Computed properties of KLiPdO2 (C2/m)

This crystal was derived from Rb2PdO2 (Immm; itself a constructed crystal) by replacing 50% of the Rb by K in an ordered pattern, then replacing Rb by Li.

Method
The geometry is from r2SCAN (our DFT code, 500 eV cutoff) under symmetry constraints. Values from the hybrid HSE06 (our DFT code) and PBEsol (our DFT code) follow a separate relaxation.

Computing times, on virtual CPUs of a shared AMD EPYC server
Method | k-points | One run
r2SCAN (our DFT code) | 6×6×5 | 54 s on 1 CPU
r2SCAN (VASP) | 6×6×5 | not given
PBEsol (our DFT code) | 6×6×5 | 49 s on 1 CPU
TPSS (VASP) | 6×6×5 | not given
TASK (VASP) | 6×6×5 | not given
HSE06 (our DFT code) | 6×6×5 | 55 s on 4 CPUs
One run is the wall time to compute the 10-atom cell from scratch, at fixed geometry with those k-points, plus any analysis of its bands, orbitals and charges, which differs between methods.

An atom moved by 1.4 Å as the cell relaxed, so its bonds may not be those that it was built with. The cell's proportions changed by 23% as it relaxed. A machine-learned potential finds that this structure, once disturbed, distorts and gains at least 63 meV per atom.

Structure
data_KLiPdO2
_symmetry_space_group_name_H-M 'C2/m'
_symmetry_Int_Tables_number 12
_cell_length_a 10.158
_cell_length_b 5.588
_cell_length_c 5.761
_cell_angle_alpha 90
_cell_angle_beta 105.36
_cell_angle_gamma 90
loop_
_atom_site_label
_atom_site_fract_x
_atom_site_fract_y
_atom_site_fract_z
O1 0 0.2574 0.5
O2 0 0.2545 0
K1 0.2802 0 0.2056
Li1 0.5405 0 0.2541
Pd1 0.0094 0 0.7515

Properties
Property | r2SCAN | HSE06 | PBEsol
Band gap (eV) | 1.66 | 2.84 | 1.26
Formation energy (eV/atom) | −1.221 | −1.158 | −1.121
Volume per atom (Å³) | 15.77 | 16.21 | 15.73
Harmonic-mean electron mass (m_e) | 1.501 | n/a | 1.413

In r2SCAN the gap is indirect; the valence edge is mainly O p and Pd d; the conduction edge is mainly Pd d and O p. TASK in the program VASP disagrees on the harmonic-mean electron mass, giving 1.943 m_e.

Stability
At 0 K, r2SCAN finds it unstable, with imaginary vibration at the zone centre (down to 37i cm⁻¹).